Relaxed structures from a DFT study of an O vacancy near the interface of amorphous Al2O3 on bixbyite In2O3(001)

They can include metastable forms and reference structures, such as a clean host or a free molecule. Learned potentials proposed many of the starting structures, and made any amorphous part.

A reaction's end (Al44H2In48O137), relaxed in r2SCAN:
231
Lattice="10.1571 0 0 0 10.1571 0 0 0 26.5713" pbc="T T T"
O 6.505 4.037 0.111
O 1.968 4.528 0.245
O 3.882 9.471 0.335
In 2.673 7.774 0.939
In 7.878 2.697 1.108
In 0.091 4.961 1.067
In 7.602 7.757 1.128
In 0.209 9.839 1.054
In 5.285 0.579 1.241
In 2.704 2.8 1.218
In 5.342 5.435 1.238
O 9.308 1.248 2.078
O 1.192 6.449 2.122
O 6.306 9.102 2.109
O 4.196 4.04 2.214
O 4 6.795 2.311
O 9.066 8.669 2.449
O 1.712 9.175 2.39
O 3.649 1.347 2.526
O 8.731 4.146 2.463
O 6.782 6.347 2.503
O 6.493 1.751 2.61
O 1.357 3.647 2.655
In 7.814 0.13 3.311
In 2.644 5.257 3.3
In 0.465 7.77 3.634
In 5.499 7.774 3.644
In 9.96 2.691 3.668
In 4.899 2.686 3.753
In 2.635 0.173 3.972
In 7.77 5.236 4.041
O 3.972 8.734 4.724
O 8.717 1.289 4.85
O 1.323 1.722 4.812
O 6.417 3.699 4.808
O 9.08 6.824 4.779
O 6.76 9.207 4.827
O 3.635 4.155 4.889
O 1.709 6.37 4.861
O 9.184 4.046 5.242
O 6.286 6.45 5.211
O 1.219 9.128 5.183
O 4.061 1.352 5.257
In 0.125 0.511 6.207
In 2.654 2.731 6.213
In 7.745 2.716 6.209
In 5.186 4.923 6.23
In 0.131 5.605 6.201
In 2.642 7.796 6.196
In 7.717 7.791 6.185
In 5.178 9.971 6.179
O 6.281 1.387 7.14
O 9.139 9.138 7.142
O 1.242 4.083 7.188
O 4.066 6.46 7.197
O 6.762 4.139 7.541
O 8.694 6.371 7.529
O 3.589 9.229 7.514
O 1.676 1.312 7.558
O 9.07 1.744 7.625
O 1.306 6.845 7.626
O 6.351 8.753 7.584
O 3.982 3.696 7.665
In 7.669 0.187 8.332
In 2.652 5.295 8.45
In 0.453 2.752 8.724
In 9.909 7.789 8.724
In 5.522 2.724 8.753
In 4.809 7.815 8.755
In 2.63 0.185 9.081
In 7.722 5.27 9.074
O 6.366 6.831 9.829
O 6.749 1.308 9.911
O 3.967 1.755 9.914
O 9.066 3.693 9.853
O 1.23 8.834 9.89
O 8.567 9.188 9.852
O 1.672 4.159 9.962
O 3.553 6.46 10.008
O 1.188 1.413 10.315
O 6.304 4.093 10.287
O 9.16 6.459 10.316
O 4.065 9.19 10.275
In 10.047 10.085 11.06
In 5.167 0.53 11.294
In 2.655 2.728 11.299
In 7.703 2.761 11.261
In 0.1 4.894 11.288
In 5.185 5.633 11.276
In 7.683 7.779 11.271
In 2.653 7.955 11.454
O 4.112 4.022 12.175
O 6.264 9.131 12.229
O 9.058 1.404 12.307
O 1.174 6.379 12.413
H 1.446 0.833 12.585
O 6.357 1.814 12.619
O 8.711 4.127 12.64
O 6.789 6.374 12.616
O 9.159 8.829 12.553
O 1.327 3.634 12.723
O 4.036 6.817 12.739
O 3.568 1.254 12.839
H 0.826 0.744 12.991
In 7.641 0.143 13.401
In 2.706 5.252 13.411
In 4.889 2.717 13.842
In 0.339 7.724 13.776
In 9.954 2.775 13.902
In 5.502 7.731 13.957
In 7.846 5.32 14.152
In 2.612 0.08 14.365
O 3.749 4.149 14.822
O 8.903 6.987 14.883
O 6.993 8.969 14.874
O 1.065 1.576 15.132
O 6.71 3.567 15.086
O 4.173 9 15.075
O 0.951 9.177 15.12
O 5.78 1.232 15.213
O 8.662 1.165 15.162
O 9.328 4.186 15.343
O 6.085 6.129 15.291
O 2.254 6.291 15.353
Al 7.229 2.003 15.78
Al 8.022 8.105 15.948
Al 10.104 0.276 16.035
Al 4.793 0.118 16.127
O 3.328 1.119 16.289
Al 6.072 4.722 16.289
Al 3.11 4.862 16.315
O 1.602 3.894 16.491
Al 1.91 2.103 16.733
Al 0.029 4.728 16.751
Al 1.775 7.062 16.867
O 9.19 9.08 16.892
O 4.671 4.048 17.13
O 0.131 6.455 17.234
O 7.507 4.852 17.413
O 7.118 7.604 17.367
O 0.631 1.077 17.539
O 7.314 2.042 17.549
O 5.612 9.876 17.6
O 2.924 5.993 17.753
O 1.521 8.459 17.951
Al 9.889 8.156 18.328
Al 8.019 3.431 18.441
O 9.775 3.906 18.356
Al 7.635 6.31 18.403
O 2.48 2.755 18.492
Al 4.199 3.179 18.585
Al 5.895 8.279 18.581
Al 6.543 0.796 18.723
O 4.178 7.986 18.974
Al 0.788 0.713 19.272
Al 2.624 8.696 19.327
O 5.036 1.783 19.383
Al 1.13 3.579 19.376
O 6.229 6.559 19.381
O 8.934 6.965 19.447
Al 3.465 6.217 19.465
O 6.859 9.387 19.606
O 9.79 9.524 19.596
O 2.483 0.243 19.746
O 6.942 3.881 19.73
O 4.328 4.533 19.694
O 7.753 1.438 20.023
O 0.343 2.18 20.192
O 1.916 4.834 20.322
O 2.135 7.301 20.278
Al 5.985 5.287 20.602
Al 8.278 9.82 20.658
Al 3.966 0.991 20.773
Al 6.526 2.544 20.928
O 4.337 6.278 21.213
Al 8.601 6.78 21.251
Al 3.722 4.206 21.448
O 3.136 2.45 21.527
Al 9.31 2.263 21.581
Al 1.687 6.157 21.641
O 5.575 1.204 21.735
O 7.349 5.665 21.725
O 5.485 3.931 21.809
O 7.933 8.364 21.798
O 3.761 9.495 21.77
O 9.201 0.527 22.011
O 10.08 6.11 21.999
O 7.797 2.934 22.11
Al 4.019 7.726 22.204
O 0.186 3.393 22.515
O 2.562 4.662 22.743
Al 1.862 2.848 22.834
O 2.422 7.349 22.848
O 1.508 0.971 22.94
Al 6.961 4.22 23.094
Al 2.954 0 23.196
Al 6.974 8.289 23.34
Al 0.027 0.069 23.402
Al 9.969 4.955 23.405
Al 5.756 1.177 23.483
O 5.248 7.745 23.488
O 0.127 8.563 23.94
O 6.929 10.016 23.975
O 4.13 0.92 24.117
O 6.189 2.723 24.165
O 8.448 4.66 24.172
O 6.142 5.392 24.154
O 7.973 7.362 24.428
O 0.874 5.872 24.548
Al 1.772 7.702 24.531
O 1.691 3.134 24.609
O 2.511 9.351 24.645
O 9.51 1.056 24.772
Al 4.853 6.358 24.884
Al 2.358 4.868 25.127
O 4.141 4.588 25.325
Al 7.502 5.786 25.265
Al 7.944 0.356 25.372
O 3.155 6.809 25.422
Al 9.466 7.766 25.388
Al 0.484 2.251 25.571
Al 5.293 3.265 25.578
Al 3.24 0.474 25.745
O 6.039 6.738 26.276
O 0.895 8.07 26.305
O 8.627 9.147 26.294
O 4.233 2.009 26.423
O 1.604 1.166 26.521
O 6.952 1.177 26.505
O 9.601 3.225 26.547
O 8.805 6.34 26.538

A reaction's end (Al44H2In48O137), relaxed in r2SCAN:
231
Lattice="10.1571 0 0 0 10.1571 0 0 0 26.5713" pbc="T T T"
O 6.505 4.034 0.112
O 1.969 4.526 0.242
O 3.889 9.469 0.336
In 2.683 7.767 0.936
In 7.886 2.697 1.108
In 0.097 4.964 1.064
In 7.61 7.757 1.132
In 0.221 9.833 1.054
In 5.295 0.575 1.241
In 2.714 2.8 1.217
In 5.354 5.437 1.244
O 9.323 1.246 2.079
O 1.207 6.443 2.131
O 6.318 9.101 2.124
O 4.208 4.039 2.215
O 4.015 6.798 2.324
O 1.731 9.172 2.397
O 3.668 1.346 2.53
O 8.748 4.144 2.468
O 6.799 6.344 2.513
O 9.083 8.663 2.455
O 6.512 1.746 2.612
O 1.377 3.647 2.66
In 7.836 0.128 3.313
In 2.662 5.254 3.308
In 0.492 7.771 3.641
In 9.984 2.687 3.669
In 5.529 7.768 3.663
In 4.926 2.686 3.751
In 2.671 0.164 3.977
In 7.803 5.238 4.051
O 4.013 8.733 4.749
O 1.357 1.716 4.807
O 6.45 3.693 4.809
O 9.115 6.828 4.794
O 6.803 9.2 4.847
O 8.751 1.282 4.852
O 3.666 4.151 4.891
O 1.74 6.369 4.88
O 9.219 4.049 5.25
O 6.331 6.452 5.23
O 1.258 9.121 5.195
O 4.107 1.343 5.261
In 0.163 0.508 6.209
In 2.692 2.715 6.208
In 7.782 2.71 6.214
In 5.227 4.914 6.229
In 0.163 5.614 6.222
In 2.682 7.793 6.213
In 7.771 7.796 6.21
In 5.235 9.975 6.201
O 6.345 1.373 7.16
O 1.281 4.077 7.184
O 4.109 6.454 7.195
O 9.205 9.134 7.187
O 1.729 1.286 7.543
O 6.803 4.14 7.541
O 3.648 9.214 7.543
O 9.118 1.746 7.618
O 8.75 6.386 7.551
O 6.422 8.765 7.618
O 4.027 3.677 7.655
O 1.351 6.857 7.667
In 7.765 0.184 8.398
In 2.694 5.26 8.432
In 0.496 2.74 8.723
In 5.565 2.706 8.752
In 4.886 7.802 8.754
In 9.975 7.818 8.794
In 2.673 0.173 9.097
In 7.774 5.269 9.075
O 9.104 3.685 9.845
O 6.439 6.84 9.844
O 6.782 1.296 9.918
O 4.011 1.729 9.901
O 1.716 4.155 9.97
O 3.654 6.389 9.965
O 1.337 8.79 10.014
O 8.739 9.252 9.95
O 1.231 1.413 10.257
O 6.356 4.078 10.273
O 9.212 6.453 10.321
O 4.1 9.15 10.309
In 5.205 0.531 11.308
In 2.668 2.664 11.322
In 7.743 2.747 11.265
In 0.133 4.874 11.289
In 5.277 5.595 11.289
In 2.739 7.784 11.323
In 7.774 7.797 11.298
In 0.094 10.112 11.319
O 4.134 4.009 12.152
O 6.316 9.13 12.214
O 9.047 1.418 12.347
O 1.216 6.395 12.374
O 6.388 1.824 12.619
O 8.745 4.138 12.627
O 6.834 6.378 12.614
O 1.347 3.627 12.723
O 4.084 6.778 12.692
O 9.21 8.757 12.653
H 1.206 0.464 12.753
O 3.646 1.277 12.795
H 2.228 8.648 12.876
In 7.662 0.133 13.424
In 2.733 5.23 13.371
In 4.905 2.715 13.843
In 9.977 2.714 13.885
In 0.395 7.635 13.874
In 5.492 7.749 13.939
In 2.473 0.122 14.2
In 7.85 5.293 14.154
O 3.77 4.19 14.81
O 8.896 6.945 14.919
O 6.98 8.946 14.868
O 4.111 9.077 14.944
O 6.702 3.565 15.082
O 8.652 1.122 15.187
O 5.784 1.227 15.193
O 1.035 1.535 15.154
O 9.331 4.147 15.328
O 6.057 6.128 15.26
O 2.15 6.304 15.278
O 0.997 9.07 15.252
Al 7.228 1.992 15.776
Al 7.999 8.083 15.95
Al 4.728 0.139 16.068
Al 10.105 0.225 16.063
O 3.322 1.18 16.273
Al 6.035 4.726 16.267
Al 3.079 4.879 16.293
O 1.595 3.893 16.473
Al 1.889 2.095 16.737
Al 0.021 4.732 16.733
Al 1.733 7.144 16.797
O 9.149 9.059 16.915
O 4.638 4.06 17.121
O 0.127 6.458 17.231
O 7.475 4.855 17.393
O 7.068 7.59 17.35
O 7.286 2.045 17.543
O 0.61 1.065 17.552
O 5.563 9.879 17.554
O 2.917 6.062 17.678
O 1.483 8.474 17.974
O 9.751 3.906 18.337
Al 9.864 8.137 18.342
Al 7.992 3.439 18.421
Al 7.588 6.304 18.396
O 2.443 2.757 18.493
Al 5.856 8.291 18.547
Al 4.162 3.176 18.564
Al 6.5 0.794 18.694
O 4.148 8.005 18.97
Al 0.754 0.703 19.281
Al 2.591 8.702 19.336
O 5.004 1.786 19.374
Al 1.092 3.574 19.372
Al 3.463 6.242 19.418
O 6.179 6.558 19.367
O 8.892 6.951 19.44
O 6.822 9.387 19.576
O 9.756 9.513 19.61
O 6.919 3.887 19.717
O 4.287 4.541 19.669
O 2.451 0.246 19.763
O 7.712 1.428 20.015
O 0.304 2.178 20.191
O 1.877 4.819 20.326
O 2.118 7.287 20.264
Al 5.953 5.289 20.593
Al 8.236 9.826 20.646
Al 3.94 0.993 20.769
Al 6.499 2.545 20.911
O 4.313 6.277 21.201
Al 8.573 6.78 21.247
Al 3.684 4.213 21.424
O 3.111 2.451 21.522
Al 9.285 2.263 21.586
Al 1.666 6.154 21.627
O 5.551 1.206 21.73
O 7.318 5.667 21.719
O 5.453 3.932 21.791
O 7.898 8.365 21.789
O 3.745 9.491 21.77
O 9.17 0.527 22.012
O 10.057 6.114 21.996
O 7.77 2.94 22.096
Al 4.003 7.72 22.198
O 0.166 3.387 22.524
O 2.54 4.662 22.741
Al 1.845 2.846 22.829
O 2.404 7.346 22.842
O 1.493 0.964 22.939
Al 6.941 4.226 23.08
Al 2.94 10.154 23.196
Al 6.955 8.289 23.339
Al 0.008 0.068 23.394
Al 9.956 4.957 23.4
Al 5.742 1.18 23.476
O 5.231 7.74 23.488
O 0.119 8.564 23.943
O 6.913 10.017 23.978
O 4.118 0.919 24.116
O 6.177 2.725 24.159
O 8.434 4.663 24.164
O 6.13 5.392 24.155
O 7.961 7.366 24.428
Al 1.764 7.699 24.527
O 1.688 3.126 24.608
O 0.862 5.87 24.551
O 2.507 9.346 24.648
O 9.503 1.052 24.775
Al 4.843 6.359 24.885
Al 2.35 4.861 25.119
O 4.134 4.587 25.324
Al 7.495 5.786 25.26
Al 7.936 0.352 25.372
O 3.147 6.81 25.425
Al 9.459 7.765 25.387
Al 0.483 2.244 25.57
Al 5.29 3.268 25.576
Al 3.241 0.47 25.743
O 6.034 6.738 26.279
O 0.889 8.069 26.314
O 8.622 9.145 26.298
O 4.237 2.007 26.425
O 1.606 1.163 26.524
O 6.954 1.177 26.511
O 9.605 3.225 26.547
O 8.802 6.337 26.536

A reaction's end (Al44H2In48O137), relaxed in r2SCAN:
231
Lattice="10.1571 0 0 0 10.1571 0 0 0 26.5713" pbc="T T T"
O 6.496 4.038 0.112
O 1.959 4.525 0.245
O 3.879 9.475 0.337
In 2.675 7.77 0.932
In 0.208 9.833 1.046
In 7.875 2.699 1.101
In 0.084 4.967 1.057
In 7.594 7.757 1.124
In 5.287 0.578 1.235
In 2.701 2.797 1.214
In 5.335 5.436 1.235
O 9.31 1.244 2.077
O 1.194 6.44 2.126
O 6.304 9.1 2.117
O 4.195 4.038 2.215
O 3.999 6.795 2.321
O 1.714 9.17 2.392
O 3.654 1.344 2.527
O 8.736 4.141 2.463
O 6.783 6.341 2.505
O 9.067 8.663 2.451
O 6.498 1.747 2.61
O 1.365 3.639 2.662
In 7.82 0.126 3.304
In 2.647 5.249 3.299
In 0.473 7.766 3.629
In 5.51 7.763 3.648
In 4.907 2.681 3.745
In 9.967 2.681 3.662
In 2.65 0.159 3.966
In 7.782 5.229 4.037
O 3.99 8.726 4.735
O 8.728 1.278 4.85
O 1.335 1.707 4.81
O 6.431 3.686 4.807
O 9.096 6.816 4.779
O 6.78 9.197 4.832
O 3.646 4.142 4.892
O 1.719 6.359 4.868
O 9.195 4.038 5.243
O 6.308 6.442 5.218
O 1.238 9.114 5.188
O 4.082 1.337 5.255
In 0.139 0.5 6.2
In 2.672 2.705 6.202
In 7.76 2.705 6.208
In 5.21 4.901 6.222
In 0.144 5.597 6.2
In 2.659 7.781 6.195
In 7.745 7.784 6.183
In 5.207 9.965 6.179
O 6.306 1.371 7.155
O 1.257 4.061 7.176
O 4.085 6.44 7.174
O 9.172 9.124 7.155
O 6.78 4.128 7.544
O 8.719 6.363 7.53
O 3.621 9.206 7.524
O 1.7 1.286 7.557
O 9.093 1.737 7.618
O 1.33 6.834 7.647
O 6.391 8.751 7.588
O 4.008 3.655 7.658
In 7.711 0.182 8.354
In 2.673 5.239 8.41
In 0.468 2.74 8.725
In 4.867 7.786 8.726
In 9.929 7.781 8.742
In 5.548 2.705 8.768
In 2.658 0.166 9.075
In 7.753 5.255 9.075
O 6.413 6.829 9.828
O 6.774 1.293 9.926
O 3.979 1.719 9.937
O 9.091 3.686 9.855
O 3.646 6.356 9.933
O 8.651 9.208 9.872
O 1.699 4.143 9.966
O 1.281 8.78 9.952
O 1.175 1.417 10.291
O 6.343 4.07 10.287
O 9.184 6.452 10.316
O 4.088 9.122 10.281
In 2.685 7.736 11.247
In 10.108 10.091 11.158
In 5.19 0.532 11.326
In 2.669 2.718 11.345
In 7.753 2.75 11.285
In 0.126 4.891 11.299
In 5.256 5.606 11.289
In 7.719 7.789 11.284
H 2.55 0.217 11.426
H 2.236 9.924 11.933
O 4.128 4.05 12.173
O 6.291 9.143 12.23
O 1.25 6.445 12.313
O 9.148 1.411 12.364
O 6.406 1.825 12.63
O 8.752 4.133 12.64
O 6.81 6.372 12.607
O 9.15 8.83 12.576
O 4.038 6.885 12.674
O 1.351 3.661 12.754
O 3.628 1.333 12.889
In 7.662 0.156 13.443
In 2.728 5.287 13.406
In 0.462 7.839 13.791
In 4.916 2.739 13.885
In 10.003 2.728 13.938
In 5.526 7.748 13.945
In 7.91 5.339 14.16
In 2.531 10.111 14.292
O 3.849 4.281 14.825
O 8.967 7.036 14.831
O 7.01 8.957 14.876
O 4.187 9.013 15.043
O 1.066 1.403 15.107
O 6.731 3.57 15.089
O 8.689 1.137 15.205
O 5.82 1.228 15.206
O 9.36 4.184 15.339
O 6.15 6.154 15.256
O 2.161 6.288 15.276
O 1.113 8.891 15.57
Al 7.258 2.004 15.797
Al 8.03 8.078 15.951
Al 4.785 0.139 16.102
Al 10.139 0.187 16.134
O 3.355 1.159 16.275
Al 6.046 4.742 16.254
Al 3.07 4.942 16.301
O 1.619 3.869 16.424
Al 1.93 2.085 16.733
Al 0.074 4.777 16.734
Al 1.672 7.316 16.691
O 9.123 9.084 16.96
O 4.651 4.099 17.129
O 0.106 6.509 17.209
O 7.482 4.87 17.393
O 7.08 7.599 17.356
O 0.638 1.089 17.561
O 7.319 2.058 17.563
O 5.597 9.895 17.589
O 2.864 6.125 17.665
O 1.458 8.491 18.081
O 9.782 3.936 18.329
Al 8.017 3.471 18.419
Al 7.601 6.314 18.401
Al 9.861 8.141 18.385
O 2.466 2.778 18.481
Al 4.185 3.202 18.564
Al 5.871 8.297 18.573
Al 6.53 0.808 18.72
O 4.158 8.013 18.993
Al 0.765 0.7 19.293
O 5.027 1.815 19.385
Al 1.11 3.58 19.372
Al 3.422 6.245 19.401
O 6.205 6.58 19.386
Al 2.608 8.714 19.386
O 8.901 6.95 19.462
O 6.83 9.398 19.608
O 9.746 9.534 19.638
O 6.944 3.906 19.723
O 4.295 4.566 19.663
O 2.468 0.27 19.782
O 7.728 1.441 20.044
O 0.313 2.187 20.188
O 1.891 4.837 20.32
O 2.144 7.302 20.322
Al 5.953 5.307 20.597
Al 8.239 9.833 20.674
Al 3.947 1.015 20.774
Al 6.499 2.562 20.914
O 4.321 6.265 21.222
Al 8.573 6.782 21.263
Al 3.689 4.241 21.424
O 3.114 2.473 21.524
Al 9.275 2.268 21.574
O 5.55 1.215 21.734
O 7.315 5.675 21.739
Al 1.67 6.155 21.652
O 5.455 3.938 21.787
O 7.903 8.368 21.807
O 3.749 9.491 21.774
O 9.169 0.539 22.031
O 10.058 6.114 22.008
O 7.768 2.949 22.106
Al 3.998 7.718 22.196
O 0.162 3.388 22.522
O 2.53 4.673 22.744
Al 1.843 2.851 22.824
O 1.498 0.968 22.938
O 2.409 7.347 22.869
Al 6.937 4.235 23.08
Al 2.941 10.151 23.198
Al 6.948 8.29 23.346
Al 0.013 0.073 23.401
Al 9.951 4.953 23.406
Al 5.739 1.184 23.478
O 5.223 7.744 23.497
O 0.113 8.566 23.947
O 6.908 10.019 23.981
O 4.117 0.917 24.12
O 6.17 2.729 24.162
O 8.429 4.664 24.172
O 6.12 5.39 24.164
O 7.952 7.365 24.435
Al 1.759 7.707 24.538
O 1.683 3.13 24.607
O 0.853 5.87 24.562
O 2.492 9.358 24.656
O 9.503 1.051 24.784
Al 4.836 6.371 24.883
Al 2.34 4.862 25.121
O 4.123 4.597 25.329
Al 7.487 5.785 25.264
Al 7.933 0.353 25.37
O 3.141 6.821 25.443
Al 9.452 7.764 25.386
Al 0.478 2.249 25.57
Al 5.28 3.277 25.571
Al 3.235 0.477 25.743
O 6.025 6.744 26.282
O 0.878 8.072 26.317
O 8.613 9.144 26.297
O 4.23 2.014 26.424
O 1.599 1.17 26.529
O 6.95 1.176 26.511
O 9.597 3.227 26.547
O 8.793 6.337 26.54

A reaction's end (Al44H2In48O137), relaxed in r2SCAN:
231
Lattice="10.1571 0 0 0 10.1571 0 0 0 26.5713" pbc="T T T"
O 6.567 4.008 0.124
O 1.964 4.527 0.189
O 3.877 9.409 0.324
In 2.654 7.717 0.92
In 0.102 4.936 1.027
In 7.887 2.664 1.139
In 7.598 7.712 1.135
In 0.211 9.793 1.069
In 2.717 2.8 1.177
In 5.311 5.391 1.182
In 5.271 0.53 1.251
O 9.314 1.211 2.093
O 1.19 6.412 2.126
O 6.311 9.068 2.124
O 4.203 4.005 2.215
O 3.996 6.761 2.297
O 1.723 9.129 2.401
O 3.651 1.322 2.52
O 8.762 4.127 2.472
O 6.765 6.297 2.495
O 9.071 8.626 2.456
O 6.499 1.708 2.621
O 1.378 3.618 2.633
In 7.828 0.099 3.319
In 2.653 5.226 3.297
In 0.487 7.741 3.641
In 5.511 7.729 3.646
In 4.914 2.662 3.745
In 9.986 2.673 3.664
In 2.66 0.143 3.968
In 7.792 5.218 4.036
O 4.006 8.71 4.739
O 1.352 1.702 4.806
O 6.441 3.674 4.806
O 9.104 6.808 4.793
O 6.791 9.175 4.843
O 8.745 1.265 4.853
O 3.657 4.134 4.889
O 1.735 6.348 4.877
O 9.213 4.034 5.249
O 6.324 6.434 5.223
O 1.25 9.105 5.195
O 4.096 1.323 5.258
In 0.156 0.497 6.206
In 2.687 2.702 6.205
In 7.776 2.698 6.208
In 5.22 4.9 6.222
In 0.154 5.599 6.22
In 2.676 7.779 6.207
In 7.762 7.781 6.205
In 5.23 9.959 6.191
O 6.336 1.362 7.156
O 1.278 4.069 7.186
O 4.107 6.444 7.194
O 9.196 9.126 7.185
O 1.721 1.28 7.543
O 6.8 4.134 7.541
O 3.642 9.206 7.539
O 9.113 1.74 7.62
O 8.746 6.381 7.552
O 6.418 8.755 7.615
O 4.021 3.669 7.654
O 1.346 6.849 7.666
In 7.757 0.178 8.392
In 2.692 5.256 8.43
In 0.489 2.739 8.72
In 5.565 2.707 8.748
In 4.879 7.8 8.75
In 9.971 7.818 8.789
In 2.673 0.176 9.092
In 7.768 5.271 9.073
O 9.106 3.695 9.85
O 6.437 6.847 9.849
O 6.784 1.302 9.914
O 4.008 1.737 9.901
O 8.736 9.256 9.949
O 1.712 4.161 9.973
O 3.65 6.393 9.968
O 1.332 8.795 10.01
O 1.232 1.419 10.257
O 6.353 4.086 10.277
O 9.209 6.459 10.323
O 4.099 9.157 10.306
In 5.206 0.541 11.3
In 2.664 2.677 11.32
In 7.749 2.759 11.261
In 0.135 4.888 11.292
In 5.279 5.612 11.294
In 2.735 7.794 11.32
In 7.774 7.805 11.3
In 0.089 10.12 11.311
O 4.128 4.032 12.155
O 6.314 9.144 12.212
O 9.055 1.435 12.346
O 1.215 6.411 12.382
O 6.392 1.839 12.605
O 8.753 4.153 12.642
O 6.836 6.393 12.626
H 1.2 0.51 12.746
O 1.357 3.647 12.735
O 4.082 6.8 12.698
O 9.211 8.767 12.653
O 3.649 1.306 12.795
H 2.221 8.675 12.863
In 7.667 0.153 13.412
In 2.732 5.251 13.385
In 4.916 2.754 13.817
In 9.979 2.742 13.896
In 0.402 7.653 13.886
In 5.482 7.777 13.942
In 2.449 0.164 14.18
In 7.863 5.316 14.169
O 3.823 4.252 14.823
O 8.909 6.96 14.948
O 6.977 8.971 14.855
O 4.098 9.137 14.942
O 6.716 3.598 15.069
O 8.652 1.15 15.18
O 5.782 1.282 15.168
O 1.043 1.588 15.18
O 0.964 9.14 15.209
O 6.062 6.16 15.276
O 2.137 6.337 15.286
O 9.353 4.172 15.364
Al 7.233 2.026 15.77
Al 7.992 8.111 15.937
Al 4.711 0.219 16.043
Al 10.098 0.263 16.066
O 3.324 1.246 16.332
Al 6.021 4.734 16.258
Al 3.121 4.911 16.309
O 1.63 3.946 16.508
Al 1.876 2.139 16.777
Al 0.044 4.757 16.774
Al 1.782 7.154 16.827
O 9.136 9.08 16.907
O 4.648 4.064 17.156
O 0.18 6.478 17.291
O 7.037 7.629 17.333
O 7.475 4.877 17.382
O 7.311 2.094 17.535
O 5.619 9.982 17.487
O 0.584 1.101 17.569
O 3.072 6.156 17.65
O 1.471 8.534 17.921
Al 9.845 8.139 18.313
Al 8.007 3.48 18.43
O 9.771 3.95 18.396
Al 7.461 6.317 18.382
Al 5.86 8.438 18.436
O 2.407 2.804 18.552
Al 4.135 3.2 18.604
Al 6.513 0.86 18.683
O 4.186 8.2 18.919
O 5.935 6.469 19.218
Al 0.725 0.718 19.296
Al 3.838 6.398 19.332
Al 2.579 8.749 19.27
O 4.991 1.796 19.377
O 8.767 6.974 19.412
Al 1.086 3.586 19.491
O 6.827 9.415 19.536
O 9.747 9.499 19.616
O 6.893 3.901 19.705
O 4.211 4.553 19.729
O 2.419 0.262 19.769
O 7.694 1.443 20.005
O 2.188 7.25 20.095
O 0.272 2.173 20.231
O 1.817 4.717 20.639
Al 5.91 5.259 20.604
Al 8.214 9.858 20.64
Al 3.937 0.989 20.773
Al 6.504 2.549 20.917
O 4.391 6.353 21.191
Al 8.503 6.824 21.224
Al 1.556 6.315 21.44
O 3.096 2.407 21.534
Al 3.631 4.191 21.503
O 5.561 1.196 21.732
Al 9.329 2.279 21.667
O 7.267 5.707 21.673
O 5.449 3.915 21.793
O 7.845 8.402 21.779
O 3.736 9.479 21.764
O 10 6.17 21.938
O 9.147 0.534 22.027
O 7.793 2.973 22.082
Al 4.007 7.721 22.222
O 0.228 3.393 22.592
O 2.36 7.298 22.739
O 1.468 0.927 22.943
Al 1.908 2.794 22.935
Al 6.912 4.21 23.086
O 2.822 4.449 23.078
Al 2.923 10.137 23.184
Al 6.93 8.299 23.349
Al 10.144 0.037 23.4
Al 9.947 4.983 23.363
Al 5.716 1.169 23.482
O 5.214 7.752 23.521
O 0.109 8.528 23.923
O 6.889 10.014 23.992
O 4.089 0.904 24.112
O 8.421 4.681 24.12
O 6.109 5.385 24.142
O 6.166 2.714 24.16
O 7.951 7.365 24.411
O 0.885 5.833 24.484
Al 1.749 7.626 24.478
O 2.514 9.276 24.61
O 1.711 2.991 24.703
O 9.48 1.011 24.782
Al 4.855 6.355 24.904
Al 2.43 4.777 25.028
Al 7.49 5.781 25.245
O 3.147 6.757 25.333
Al 7.913 0.33 25.389
Al 9.448 7.755 25.384
Al 0.462 2.171 25.61
Al 5.337 3.212 25.633
O 4.223 4.589 25.557
Al 3.218 0.411 25.74
O 6.058 6.736 26.273
O 0.887 8.025 26.289
O 8.611 9.122 26.305
O 4.235 1.949 26.428
O 6.926 1.167 26.514
O 8.805 6.317 26.511
O 1.583 1.074 26.551
O 9.591 3.177 26.559
